Relaxed structures: P63/mmc CaIn2P2(0001) on P63/mmc MoTe2(0001)

3 cells of CaIn2P2(0001) on 4 of MoTe2(0001), with [01-10] along [11-20]; the film is strained by +1.5% and +1.5% in the plane and −0.9% along its normal. The learned potential PET-MAD placed the film on the substrate, for up to three pairs of terminations. DFT then relaxed up to 6 Å on each side of the interface, with the rest of the substrate held and the rest of the film rigid, and the same atoms of each slab alone.

The strained slab of P63/mmc CaIn2P2(0001) alone (9 Ca, 18 In and 18 P atoms), relaxed in r2SCAN+rVV10:
45
Lattice="7.0916 0 0 -3.5458 6.1415 0 0 0 38.4" pbc="T T F"
In 1.745 3.109 7.205
In 5.291 1.062 7.768
In -1.802 5.156 8.304
P 0.556 1.098 8.926
P 4.08 3.086 8.927
P 0.597 5.143 8.925
Ca 2.944 1.108 10.722
Ca -0.588 3.071 10.722
Ca 2.878 5.148 10.722
P 5.29 1.062 12.498
P 1.745 3.109 12.498
P -1.801 5.156 12.498
In 0.561 1.062 13.652
In 4.107 3.11 13.652
In 0.561 5.157 13.652
In 0.562 1.061 16.431
In 4.107 3.108 16.431
In 0.562 5.155 16.431
P 5.29 1.061 17.587
P 1.744 3.108 17.587
P -1.801 5.155 17.587
Ca 2.927 1.062 19.359
Ca -0.619 3.109 19.359
Ca 2.927 5.156 19.359
P 0.561 1.061 21.133
P 4.107 3.108 21.133
P 0.561 5.155 21.133
In 5.29 1.059 22.288
In 1.744 3.107 22.288
In -1.802 5.154 22.288
In 5.29 1.061 25.069
In 1.744 3.109 25.069
In -1.802 5.156 25.069
P 0.562 1.061 26.224
P 4.108 3.108 26.224
P 0.562 5.156 26.224
Ca 2.928 1.063 28.016
Ca -0.618 3.111 28.016
Ca 2.928 5.158 28.016
P 5.291 1.063 29.732
P 1.745 3.11 29.732
P -1.801 5.157 29.732
In 0.563 1.061 30.964
In 4.109 3.108 30.964
In 0.563 5.155 30.964
